Relaxed surfaces of Cs2PdSb2 (Cmcm)

Miller indices refer to the conventional cell with roughly a = 7.7 Å, b = 14.8 Å, c = 6.8 Å. A slab's termination, or an adsorbate's site, needn't be the most stable one. Unless it was free, the lattice is the bulk crystal's, which may come from another functional.

A (010) slab (8 Cs, 4 Pd and 8 Sb atoms), relaxed in r2SCAN+rVV10:
20
Lattice="6.7778 0 0 0 7.5415 0 0 0 29.9038" pbc="T T F"
Cs 5.083 0 8.186
Sb 1.694 1.395 9.657
Sb 1.694 6.146 9.657
Cs 5.083 3.771 9.829
Pd 3.409 0 11.17
Pd 6.758 0 11.17
Sb 5.083 1.392 12.728
Sb 5.083 6.149 12.728
Cs 1.694 3.771 12.777
Cs 1.694 0 14.162
Cs 5.083 3.771 15.742
Cs 5.083 0 17.127
Sb 1.694 2.378 17.176
Sb 1.694 5.163 17.176
Pd 0.02 3.771 18.734
Pd 3.369 3.771 18.734
Cs 1.694 0 20.075
Sb 5.083 2.375 20.247
Sb 5.083 5.166 20.247
Cs 1.694 3.771 21.718

A (110) slab (8 Cs, 4 Pd and 8 Sb atoms), relaxed in r2SCAN+rVV10:
20
Lattice="6.7778 0 0 0 8.4237 0 0 0 28.4676" pbc="T T F"
Cs 1.694 0.421 8.548
Sb 1.694 4.177 8.92
Cs 5.083 5.82 9.125
Sb 5.083 1.479 10.168
Pd 0.022 3.413 10.863
Pd 3.367 3.413 10.863
Sb 1.694 5.424 11.409
Cs 1.694 0.761 12.345
Sb 5.083 2.595 12.732
Cs 5.083 6.38 13.434
Cs 1.694 3.748 15.033
Sb 1.694 7.532 15.735
Cs 5.083 0.943 16.122
Sb 5.083 4.703 17.059
Pd 3.411 6.714 17.605
Pd 6.756 6.714 17.605
Sb 1.694 0.225 18.3
Cs 1.694 4.307 19.343
Sb 5.083 5.95 19.547
Cs 5.083 1.283 19.92

A (130) slab (12 Cs, 6 Pd and 12 Sb atoms), relaxed in r2SCAN+rVV10:
30
Lattice="6.7778 0 0 0 13.5907 0 0 0 29.7265" pbc="T T F"
Cs 5.083 6.119 7.908
Sb 1.694 4.815 8.754
Cs 1.694 1.371 10.15
Sb 1.694 7.203 10.161
Pd 0.005 5.231 10.776
Pd 3.383 5.231 10.776
Sb 5.083 3.169 11.036
Cs 5.083 8.902 11.544
Cs 5.083 13.03 12.343
Sb 5.083 5.342 12.816
Sb 1.694 11.178 12.805
Cs 1.694 3.581 13.238
Cs 1.694 7.461 14.084
Sb 1.694 13.513 14.336
Pd 0 11.518 14.863
Pd 3.389 11.518 14.863
Sb 5.083 9.523 15.391
Cs 5.083 1.985 15.642
Cs 5.083 5.865 16.489
Sb 1.694 4.104 16.91
Sb 5.083 11.859 16.922
Cs 1.694 10.006 17.384
Cs 1.694 0.543 18.183
Sb 1.694 6.276 18.691
Pd 3.394 4.215 18.95
Pd 6.772 4.215 18.95
Sb 5.083 2.243 19.565
Cs 5.083 8.074 19.576
Sb 5.083 4.63 20.973
Cs 1.694 3.327 21.819

A (350) slab (24 Cs, 12 Pd and 24 Sb atoms), relaxed in r2SCAN+rVV10 with the first 40 atoms held:
60
Lattice="6.7778 0 0 0 29.4301 0 0 0 30.1211" pbc="T T F"
Sb 1.694 6.566 12.051
Sb 5.083 12.433 12.066
Cs 5.083 26.31 12.129
Cs 1.694 2.678 12.202
Cs 5.083 8.595 12.176
Pd 0 14.494 12.165
Pd 3.389 14.494 12.165
Cs 1.694 20.393 12.154
Sb 1.694 16.555 12.264
Sb 5.083 22.422 12.28
Sb 5.083 4.234 13.997
Sb 1.694 27.797 13.981
Cs 5.083 0.395 14.107
Pd 0 6.294 14.095
Pd 3.389 6.294 14.095
Cs 1.694 12.194 14.084
Cs 5.083 18.11 14.059
Cs 1.694 23.909 14.132
Sb 1.694 8.355 14.194
Sb 5.083 14.222 14.21
Sb 1.694 19.597 15.911
Sb 5.083 25.464 15.927
Cs 1.694 3.994 16.015
Cs 5.083 9.911 15.989
Cs 5.083 21.626 16.037
Pd 0 27.525 16.026
Pd 3.389 27.525 16.026
Sb 1.694 0.155 16.124
Sb 5.083 6.022 16.14
Cs 1.694 15.709 16.062
Sb 1.694 11.398 17.841
Cs 5.083 1.711 17.919
Sb 5.083 17.265 17.857
Cs 1.694 25.225 17.945
Cs 1.694 7.509 17.993
Cs 5.083 13.426 17.967
Pd 0 19.325 17.956
Pd 3.389 19.325 17.956
Sb 1.694 21.386 18.055
Sb 5.083 27.253 18.071
Cs 5.083 24.463 7.86
Sb 1.694 22.966 8.229
Cs 1.694 19.284 8.57
Cs 5.083 16.511 9.996
Sb 1.694 14.818 10.104
Sb 5.083 20.697 10.054
Pd 0.026 22.753 10.295
Pd 3.363 22.753 10.295
Sb 1.694 24.841 10.277
Cs 1.694 11.13 10.458
Cs 5.083 22.69 19.663
Sb 5.083 8.978 19.844
Pd 3.414 11.066 19.826
Pd 6.752 11.066 19.826
Sb 5.083 19.002 20.017
Sb 1.694 13.123 20.067
Cs 1.694 17.308 20.126
Cs 5.083 14.535 21.551
Sb 5.083 10.854 21.892
Cs 1.694 9.357 22.261

A (010) slab (12 Cs, 6 Pd and 12 Sb atoms), relaxed in r2SCAN+rVV10 with the first 12 atoms held:
30
Lattice="6.7778 0 0 0 7.5415 0 0 0 37.4364" pbc="T T F"
Cs 1.694 0 14.181
Cs 5.083 3.771 15.723
Cs 5.083 0 17.155
Sb 1.694 2.375 17.199
Sb 1.694 5.167 17.199
Pd 0 3.771 18.718
Pd 3.389 3.771 18.718
Sb 5.083 2.375 20.237
Sb 5.083 5.167 20.237
Cs 1.694 0 20.282
Cs 1.694 3.771 21.714
Cs 5.083 0 23.255
Cs 5.083 0 8.186
Sb 1.694 1.395 9.657
Sb 1.694 6.146 9.657
Cs 5.083 3.771 9.829
Pd 3.409 0 11.17
Pd 6.758 0 11.17
Sb 5.083 1.392 12.728
Sb 5.083 6.149 12.728
Cs 1.694 3.771 12.777
Sb 1.694 1.392 24.709
Cs 5.083 3.771 24.659
Sb 1.694 6.149 24.709
Pd 0.02 0 26.267
Pd 3.369 0 26.267
Cs 1.694 3.771 27.608
Sb 5.083 1.395 27.779
Sb 5.083 6.146 27.779
Cs 1.694 0 29.251
